Relaxed structures: Pmmn CuTe(001) on Fm-3m LiF(100)

5 cells of CuTe(001) on 8 of LiF(100), with [010] along [001]; the film is strained by −0.4% and −0.7% in the plane and +0.4% along its normal. The learned potential PET-MAD placed the film on the substrate, for up to three pairs of terminations. DFT then relaxed up to 6 Å on each side of the interface, with the rest of the substrate held and the rest of the film rigid, and the same atoms of each slab alone.

The interface (20 Cu, 72 F, 72 Li and 20 Te atoms), relaxed in r2SCAN+rVV10:
184
Lattice="2.8046 2.8046 0 -11.2186 11.2186 0 0 0 43.2" pbc="T T F"
F -1.398 1.402 6.585
F -4.202 4.207 6.585
F -1.398 4.207 6.585
F -7.007 7.011 6.585
F -4.202 7.011 6.585
F -9.812 9.816 6.585
F -7.007 9.816 6.585
F -9.812 12.62 6.585
Li -2.803 2.803 6.667
Li 0.002 2.803 6.667
Li -5.608 5.607 6.667
Li -2.803 5.607 6.667
Li -8.412 8.412 6.667
Li -5.608 8.412 6.667
Li -11.217 11.217 6.667
Li -8.412 11.217 6.667
Li -1.398 1.404 8.6
F -2.802 2.804 8.611
F 0.003 2.804 8.611
Li -4.203 4.209 8.6
Li -1.398 4.209 8.6
F -5.607 5.609 8.611
F -2.802 5.609 8.611
Li -7.007 7.013 8.6
Li -4.203 7.013 8.6
F -8.411 8.413 8.611
F -5.607 8.413 8.611
Li -9.812 9.818 8.6
Li -7.007 9.818 8.6
F -11.216 11.218 8.611
F -8.411 11.218 8.611
Li -9.812 12.623 8.6
Li 0 0 10.6
F -1.402 1.402 10.6
F 1.402 1.402 10.6
Li -2.805 2.805 10.6
Li 0 2.805 10.6
F -4.207 4.207 10.6
F -1.402 4.207 10.6
Li -5.609 5.609 10.6
Li -2.805 5.609 10.6
F -7.012 7.012 10.6
F -4.207 7.012 10.6
Li -8.414 8.414 10.6
Li -5.609 8.414 10.6
F -9.816 9.816 10.6
F -7.012 9.816 10.6
Li -8.414 11.219 10.6
F 0 0 12.583
Li -1.402 1.402 12.583
Li 1.402 1.402 12.583
F -2.805 2.805 12.583
F 0 2.805 12.583
Li -4.207 4.207 12.583
Li -1.402 4.207 12.583
F -5.609 5.609 12.583
F -2.805 5.609 12.583
Li -7.012 7.012 12.583
Li -4.207 7.012 12.583
F -8.414 8.414 12.583
F -5.609 8.414 12.583
Li -9.816 9.816 12.583
Li -7.012 9.816 12.583
F -8.414 11.219 12.583
Li 0 0 14.566
F -1.402 1.402 14.566
F 1.402 1.402 14.566
Li -2.805 2.805 14.566
Li 0 2.805 14.566
F -4.207 4.207 14.566
F -1.402 4.207 14.566
Li -5.609 5.609 14.566
Li -2.805 5.609 14.566
F -7.012 7.012 14.566
F -4.207 7.012 14.566
Li -8.414 8.414 14.566
Li -5.609 8.414 14.566
F -9.816 9.816 14.566
F -7.012 9.816 14.566
Li -8.414 11.219 14.566
F 0 0 16.55
Li -1.402 1.402 16.55
Li 1.402 1.402 16.55
F -2.805 2.805 16.55
F 0 2.805 16.55
Li -4.207 4.207 16.55
Li -1.402 4.207 16.55
F -5.609 5.609 16.55
F -2.805 5.609 16.55
Li -7.012 7.012 16.55
Li -4.207 7.012 16.55
F -8.414 8.414 16.55
F -5.609 8.414 16.55
Li -9.816 9.816 16.55
Li -7.012 9.816 16.55
F -8.414 11.219 16.55
Li -0.001 0.001 18.534
F -1.403 1.403 18.541
F 1.402 1.403 18.543
Li -2.806 2.806 18.534
Li -0.001 2.805 18.534
F -4.208 4.207 18.541
F -1.403 4.207 18.543
Li -5.61 5.61 18.534
Li -2.805 5.61 18.535
F -7.012 7.012 18.542
F -4.208 7.012 18.543
Li -8.414 8.414 18.535
Li -5.61 8.414 18.535
F -9.816 9.816 18.542
F -7.012 9.817 18.543
Li -8.414 11.219 18.534
F -0.001 0.001 20.528
Li -1.404 1.404 20.527
Li 1.402 1.403 20.533
F -2.807 2.807 20.526
F 0 2.805 20.527
Li -4.209 4.208 20.53
Li -1.404 4.208 20.533
F -5.61 5.61 20.525
F -2.805 5.61 20.529
Li -7.011 7.011 20.53
Li -4.208 7.012 20.532
F -8.413 8.413 20.528
F -5.61 8.415 20.529
Li -9.816 9.816 20.527
Li -7.012 9.816 20.534
F -8.415 11.22 20.527
Li -0.002 0.002 22.473
F -1.407 1.407 22.519
Li -2.807 2.807 22.472
Li -0.003 2.808 22.478
F -4.21 4.21 22.532
Li -5.609 5.609 22.472
Li -2.807 5.611 22.481
F -7.009 7.009 22.53
F -4.208 7.012 22.547
Li -8.413 8.413 22.474
Li -5.608 8.412 22.482
F -9.815 9.815 22.517
Li -8.414 11.218 22.477
F 1.401 1.403 22.563
F -1.403 4.208 22.552
F -7.013 9.817 22.558
Te 1.771 3.803 25.834
Te -0.47 6.045 25.809
Te -2.726 8.301 25.801
Te -4.972 10.548 25.819
Te -7.213 12.788 25.834
Cu 0.369 2.401 27.499
Cu -1.88 4.65 27.471
Cu -4.12 6.891 27.461
Cu -6.378 9.149 27.482
Cu -8.613 11.383 27.503
Cu 0.64 4.935 28.013
Cu -1.599 7.174 27.995
Cu -3.841 9.417 27.997
Cu -6.093 11.669 28.023
Cu -8.326 13.9 28.031
Te -0.763 3.532 29.673
Te -3.004 5.775 29.657
Te -5.243 8.014 29.657
Te -7.485 10.255 29.683
Te -9.737 12.506 29.692
Te 1.759 3.818 32.883
Te -0.484 6.062 32.883
Te -2.728 8.306 32.883
Te -4.972 10.55 32.883
Te -7.215 12.793 32.883
Cu 0.358 2.418 34.54
Cu -1.886 4.661 34.54
Cu -4.13 6.905 34.54
Cu -6.373 9.149 34.54
Cu -8.617 11.393 34.54
Cu 0.635 4.936 35.071
Cu -1.609 7.18 35.071
Cu -3.853 9.423 35.071
Cu -6.096 11.667 35.071
Cu -8.34 13.911 35.071
Te -0.766 3.532 36.738
Te -3.01 5.776 36.738
Te -5.254 8.019 36.738
Te -7.497 10.263 36.738
Te -9.741 12.507 36.738

The strained slab of Pmmn CuTe(001) alone (20 Cu and 20 Te atoms), relaxed in r2SCAN+rVV10:
40
Lattice="2.8046 2.8046 0 -11.2186 11.2186 0 0 0 24" pbc="T T F"
Te 1.762 3.815 6.601
Te -0.482 6.058 6.601
Te -2.726 8.302 6.601
Te -4.969 10.546 6.601
Te -7.213 12.79 6.601
Cu 0.356 2.416 8.269
Cu -1.888 4.66 8.269
Cu -4.131 6.904 8.269
Cu -6.375 9.148 8.269
Cu -8.619 11.391 8.269
Cu 0.636 4.942 8.798
Cu -1.608 7.185 8.798
Cu -3.851 9.429 8.798
Cu -6.095 11.673 8.798
Cu -8.339 13.916 8.798
Te -0.765 3.537 10.457
Te -3.009 5.78 10.457
Te -5.253 8.024 10.457
Te -7.496 10.268 10.457
Te -9.74 12.512 10.457
Te 1.763 3.823 13.544
Te -0.481 6.067 13.544
Te -2.725 8.31 13.544
Te -4.968 10.554 13.544
Te -7.212 12.798 13.544
Cu 0.361 2.422 15.201
Cu -1.883 4.666 15.201
Cu -4.126 6.91 15.201
Cu -6.37 9.153 15.201
Cu -8.614 11.397 15.201
Cu 0.638 4.94 15.731
Cu -1.605 7.184 15.731
Cu -3.849 9.428 15.731
Cu -6.093 11.671 15.731
Cu -8.336 13.915 15.731
Te -0.763 3.536 17.399
Te -3.006 5.78 17.399
Te -5.25 8.024 17.399
Te -7.494 10.267 17.399
Te -9.738 12.511 17.399
